Relaxed structures from a DFT study of Al(Me-amd)Cl2 adsorbed on Al/Sc-terminated Al3Sc(111)

They can include metastable forms and reference structures, such as a clean host or a free molecule. Learned potentials proposed many of the starting structures, and made any amorphous part.

A slab (Al49C4Cl2H9N2Sc16), relaxed in rev-vdW-DF2 with the first 32 atoms held:
82
Lattice="11.5808 0 0 -5.7904 10.0292 0 0 0 25" pbc="T T F"
Sc 0 0 6
Al 2.895 0 6
Sc 5.79 0 6
Al 8.686 0 6
Al -1.448 2.507 6
Al 1.448 2.507 6
Al 4.343 2.507 6
Al 7.238 2.507 6
Sc -2.895 5.015 6
Al 0 5.015 6
Sc 2.895 5.015 6
Al 5.79 5.015 6
Al -4.343 7.522 6
Al -1.448 7.522 6
Al 1.448 7.522 6
Al 4.343 7.522 6
Al 1.448 0.836 8.364
Al 4.343 0.836 8.364
Al 7.238 0.836 8.364
Al 10.133 0.836 8.364
Sc 0 3.343 8.364
Al 2.895 3.343 8.364
Sc 5.79 3.343 8.364
Al 8.686 3.343 8.364
Al -1.448 5.85 8.364
Al 1.448 5.85 8.364
Al 4.343 5.85 8.364
Al 7.238 5.85 8.364
Sc -2.895 8.358 8.364
Al 0 8.358 8.364
Sc 2.895 8.358 8.364
Al 5.79 8.358 8.364
Al -0.011 1.709 10.738
Sc 8.678 1.682 10.719
Al 7.246 4.188 10.71
Sc -0.009 6.686 10.709
Sc 5.779 6.682 10.75
Al -4.32 9.174 10.748
Al 4.313 9.195 10.73
Sc 2.895 1.667 10.756
Al 5.793 1.671 10.777
Al -1.402 4.16 10.753
Al 1.461 4.182 10.764
Al -2.903 6.731 10.767
Al 2.888 6.697 10.776
Al -1.451 9.189 10.773
Al 1.469 9.173 10.772
Al 4.392 4.154 10.861
Sc 11.572 0.005 13.024
Sc -2.876 5.019 13.029
Al 1.289 2.535 13.095
Al 7.264 2.538 13.086
Al 4.277 7.665 13.087
Al -0.044 5 13.202
Sc 2.938 5.037 13.21
Al 1.466 7.546 13.182
Al 7.24 7.502 13.245
Al -2.934 9.902 13.166
Sc 0.027 10.019 13.198
Al 2.933 10.018 13.156
Al 4.12 2.43 13.333
Al -1.45 2.529 13.254
Al 5.879 4.96 13.265
Al -1.455 7.497 13.254
N 4.7 4.965 14.797
C 3.762 3.913 15.046
Al 6.19 2.234 15.435
N 4.303 2.566 15.376
H 2.119 5.296 15.437
H 5.839 6.539 15.622
Cl 6.144 0.013 15.824
H 2.398 1.683 15.807
C 2.592 4.391 15.89
C 5 5.89 15.917
H 1.795 3.651 16.006
C 3.412 1.755 16.235
H 4.149 6.542 16.172
H 3.808 0.736 16.309
H 5.318 5.328 16.81
H 2.921 4.722 16.891
Cl 7.238 3.193 17.035
H 3.346 2.184 17.247

A slab (Al49C4Cl2H9N2Sc16), relaxed in rev-vdW-DF2 with the first 32 atoms held:
82
Lattice="11.5808 0 0 -5.7904 10.0292 0 0 0 25" pbc="T T F"
Sc 0 0 6
Al 2.895 0 6
Sc 5.79 0 6
Al 8.686 0 6
Al -1.448 2.507 6
Al 1.448 2.507 6
Al 4.343 2.507 6
Al 7.238 2.507 6
Sc -2.895 5.015 6
Al 0 5.015 6
Sc 2.895 5.015 6
Al 5.79 5.015 6
Al -4.343 7.522 6
Al -1.448 7.522 6
Al 1.448 7.522 6
Al 4.343 7.522 6
Al 1.448 0.836 8.364
Al 4.343 0.836 8.364
Al 7.238 0.836 8.364
Al 10.133 0.836 8.364
Sc 0 3.343 8.364
Al 2.895 3.343 8.364
Sc 5.79 3.343 8.364
Al 8.686 3.343 8.364
Al -1.448 5.85 8.364
Al 1.448 5.85 8.364
Al 4.343 5.85 8.364
Al 7.238 5.85 8.364
Sc -2.895 8.358 8.364
Al 0 8.358 8.364
Sc 2.895 8.358 8.364
Al 5.79 8.358 8.364
Al -0.001 1.703 10.739
Sc 2.89 1.673 10.718
Al 5.774 1.702 10.734
Sc 0.001 6.7 10.724
Sc 5.781 6.701 10.715
Al -4.308 9.178 10.747
Al 1.451 9.185 10.728
Al 4.319 9.177 10.747
Sc 8.675 1.64 10.771
Al -1.452 4.176 10.797
Al 1.409 4.166 10.777
Al 4.364 4.173 10.772
Al 7.223 4.172 10.823
Al -2.902 6.686 10.809
Al 2.892 6.732 10.766
Al -1.496 9.175 10.756
Sc 0.017 0.02 13.002
Sc 5.78 0.026 13.005
Al -1.352 2.525 13.132
Sc 2.889 5.045 13.057
Al 4.342 2.542 13.244
Al 7.149 2.544 13.16
Al 0.042 4.999 13.186
Al 5.726 5.026 13.203
Al -4.324 7.59 13.197
Al -1.456 7.592 13.2
Al 1.473 7.611 13.21
Al 4.327 7.597 13.245
Al 2.893 0 13.264
Al 1.452 2.529 13.251
Sc 8.687 5.002 13.322
Al 8.69 0.096 13.584
N 8.563 0.579 15.626
Al 8.306 2.763 15.593
Cl -2.723 5.069 15.838
H 0.868 9.74 15.848
H 2.195 8.622 16.24
C 9.742 0.839 16.312
C 1.861 9.671 16.318
N 9.987 2.122 16.372
H 0.519 2.27 16.384
H 5.848 9.901 16.437
H 4.459 8.808 16.689
H -0.38 3.764 16.772
C -0.363 2.677 16.908
C 4.841 9.816 16.885
Cl 6.688 2.765 17.037
H 1.744 9.951 17.376
H -0.27 2.455 17.983
H 4.968 9.957 17.97

A slab (Al49C4Cl2H9N2Sc16), relaxed in rev-vdW-DF2 with the first 32 atoms held:
82
Lattice="11.5808 0 0 -5.7904 10.0292 0 0 0 25" pbc="T T F"
Sc 0 0 6
Al 2.895 0 6
Sc 5.79 0 6
Al 8.686 0 6
Al -1.448 2.507 6
Al 1.448 2.507 6
Al 4.343 2.507 6
Al 7.238 2.507 6
Sc -2.895 5.015 6
Al 0 5.015 6
Sc 2.895 5.015 6
Al 5.79 5.015 6
Al -4.343 7.522 6
Al -1.448 7.522 6
Al 1.448 7.522 6
Al 4.343 7.522 6
Al 1.448 0.836 8.364
Al 4.343 0.836 8.364
Al 7.238 0.836 8.364
Al 10.133 0.836 8.364
Sc 0 3.343 8.364
Al 2.895 3.343 8.364
Sc 5.79 3.343 8.364
Al 8.686 3.343 8.364
Al -1.448 5.85 8.364
Al 1.448 5.85 8.364
Al 4.343 5.85 8.364
Al 7.238 5.85 8.364
Sc -2.895 8.358 8.364
Al 0 8.358 8.364
Sc 2.895 8.358 8.364
Al 5.79 8.358 8.364
Al 5.821 1.669 10.748
Sc 8.693 1.671 10.708
Sc 0.001 6.67 10.688
Sc 5.804 6.713 10.707
Al -4.346 9.186 10.719
Al 0.003 1.703 10.752
Sc 2.91 1.661 10.75
Al -1.411 4.15 10.762
Al 1.436 4.169 10.794
Al 4.359 4.206 10.79
Al 7.199 4.162 10.774
Al -2.892 6.711 10.757
Al 2.894 6.693 10.801
Al -1.468 9.172 10.808
Al 1.453 9.18 10.795
Al 4.292 9.175 10.756
Al 4.41 2.627 13.034
Sc 8.684 5.003 13.044
Sc 5.758 10.024 13.023
Sc 5.745 0.015 13.193
Al -1.449 2.518 13.248
Al 1.381 2.48 13.172
Al 7.245 2.525 13.225
Al -0.035 4.969 13.198
Al -1.45 7.438 13.164
Al -4.312 7.558 13.247
Al 1.438 7.569 13.191
Al 4.323 7.557 13.187
Al -3.009 9.999 13.209
Sc 2.888 5.026 13.27
Al 5.827 5.074 13.253
Al 2.874 10.016 13.253
Cl 4.188 0.251 15.234
Al 3.917 3.329 15.508
N 2.878 5 15.735
H 4.165 6.643 15.938
H 2.452 7.063 16.145
H 0.324 1.968 16.352
N 2.19 2.982 16.361
C 1.895 4.264 16.362
C 3.212 6.292 16.356
H 0.459 5.848 16.549
H 1.765 0.967 16.667
C 1.305 1.944 16.858
Cl 5.51 3.285 16.938
H -0.183 4.21 16.875
C 0.687 4.871 16.993
H 3.336 6.186 17.447
H 1.145 2.049 17.943
H 0.858 5.008 18.074

A slab (Al49C4Cl2H9N2Sc16), relaxed in rev-vdW-DF2 with the first 32 atoms held:
82
Lattice="11.5808 0 0 -5.7904 10.0292 0 0 0 25" pbc="T T F"
Sc 0 0 6
Al 2.895 0 6
Sc 5.79 0 6
Al 8.686 0 6
Al -1.448 2.507 6
Al 1.448 2.507 6
Al 4.343 2.507 6
Al 7.238 2.507 6
Sc -2.895 5.015 6
Al 0 5.015 6
Sc 2.895 5.015 6
Al 5.79 5.015 6
Al -4.343 7.522 6
Al -1.448 7.522 6
Al 1.448 7.522 6
Al 4.343 7.522 6
Al 1.448 0.836 8.364
Al 4.343 0.836 8.364
Al 7.238 0.836 8.364
Al 10.133 0.836 8.364
Sc 0 3.343 8.364
Al 2.895 3.343 8.364
Sc 5.79 3.343 8.364
Al 8.686 3.343 8.364
Al -1.448 5.85 8.364
Al 1.448 5.85 8.364
Al 4.343 5.85 8.364
Al 7.238 5.85 8.364
Sc -2.895 8.358 8.364
Al 0 8.358 8.364
Sc 2.895 8.358 8.364
Al 5.79 8.358 8.364
Sc 2.885 1.672 10.693
Sc 8.695 1.69 10.69
Al -1.424 4.165 10.748
Sc -0.004 6.688 10.692
Sc 5.801 6.686 10.703
Al 0.002 1.717 10.765
Al 5.784 1.675 10.843
Al 1.442 4.171 10.792
Al 4.344 4.174 10.816
Al 7.187 4.154 10.773
Al -2.901 6.724 10.755
Al 2.918 6.698 10.787
Al -4.305 9.177 10.764
Al -1.452 9.205 10.818
Al 1.45 9.232 10.794
Al 4.312 9.182 10.765
Sc 8.667 5.002 13.04
Al 1.484 7.558 12.972
Sc 0.011 0.007 13.053
Al -0.069 4.964 13.141
Al -1.519 7.476 13.132
Al 8.733 0.005 13.194
Al 1.425 2.496 13.23
Al 4.343 2.535 13.183
Al 7.236 2.527 13.193
Al 5.79 4.987 13.232
Al 4.388 7.568 13.201
Al -2.929 10.003 13.203
Al -1.435 2.519 13.255
Sc 2.86 5.057 13.316
Al -4.326 7.536 13.256
Sc 0.015 9.969 13.507
Al 1.723 7.37 15.501
N -0.11 9.631 15.689
H 6.235 1.627 15.79
Cl 2.54 5.272 15.918
N -0.039 7.388 16.245
C 5.574 0.929 16.326
H 4.556 1.356 16.294
C -0.593 8.599 16.396
H -1.717 6.097 16.48
H -0.123 5.317 16.557
Cl 3.003 8.633 16.688
C -0.682 6.216 16.842
H -2.538 8.057 17.094
H -2.153 9.775 17.332
H 5.922 0.895 17.371
C -1.737 8.765 17.36
H -0.698 6.275 17.943
H -1.429 8.53 18.391

A slab (Al49C4Cl2H9N2Sc16), relaxed in rev-vdW-DF2 with the first 32 atoms held:
82
Lattice="11.5808 0 0 -5.7904 10.0292 0 0 0 25" pbc="T T F"
Sc 0 0 6
Al 2.895 0 6
Sc 5.79 0 6
Al 8.686 0 6
Al -1.448 2.507 6
Al 1.448 2.507 6
Al 4.343 2.507 6
Al 7.238 2.507 6
Sc -2.895 5.015 6
Al 0 5.015 6
Sc 2.895 5.015 6
Al 5.79 5.015 6
Al -4.343 7.522 6
Al -1.448 7.522 6
Al 1.448 7.522 6
Al 4.343 7.522 6
Al 1.448 0.836 8.364
Al 4.343 0.836 8.364
Al 7.238 0.836 8.364
Al 10.133 0.836 8.364
Sc 0 3.343 8.364
Al 2.895 3.343 8.364
Sc 5.79 3.343 8.364
Al 8.686 3.343 8.364
Al -1.448 5.85 8.364
Al 1.448 5.85 8.364
Al 4.343 5.85 8.364
Al 7.238 5.85 8.364
Sc -2.895 8.358 8.364
Al 0 8.358 8.364
Sc 2.895 8.358 8.364
Al 5.79 8.358 8.364
Al -0.007 1.702 10.742
Sc 8.689 1.673 10.703
Al -2.915 6.647 10.718
Sc 0.006 6.686 10.699
Al 2.904 6.72 10.749
Al -1.427 9.223 10.72
Al 4.314 9.188 10.745
Sc 2.888 1.655 10.782
Al 5.797 1.679 10.809
Al -1.431 4.157 10.769
Al 1.425 4.158 10.752
Al 4.394 4.15 10.77
Al 7.225 4.166 10.809
Sc 5.789 6.698 10.759
Al -4.307 9.168 10.802
Al 1.474 9.196 10.771
Al -1.528 7.555 12.83
Sc 2.928 5.007 13.047
Sc 11.557 0.022 13.094
Al 1.514 7.477 13.137
Al 4.438 2.55 13.216
Al -1.44 2.551 13.184
Al 1.365 2.606 13.157
Al 5.827 4.923 13.241
Sc -2.841 5.032 13.226
Al 0.069 4.999 13.165
Al 4.238 7.56 13.16
Al 2.858 10.009 13.183
Al 7.267 2.483 13.273
Al 7.082 7.441 13.292
Sc -0.013 9.962 13.255
Al 2.793 0.178 13.353
C -4.413 9.43 15.023
N -4.309 7.95 15.171
Al -2.295 8.076 15.237
H 5.042 10.025 15.212
N -3.029 9.898 15.321
C 0.244 0.082 15.741
Cl -0.191 8.912 15.788
H 0.436 1.154 15.868
Cl -2.099 5.895 15.88
H 2.508 1.875 16.015
H 5.415 7.428 16.097
H 6.717 6.221 16.214
C 6.501 7.297 16.243
C 2.977 0.923 16.318
H 4.058 1.098 16.406
H 5.819 9.673 16.729
H 6.778 7.675 17.243
H 2.586 0.633 17.309
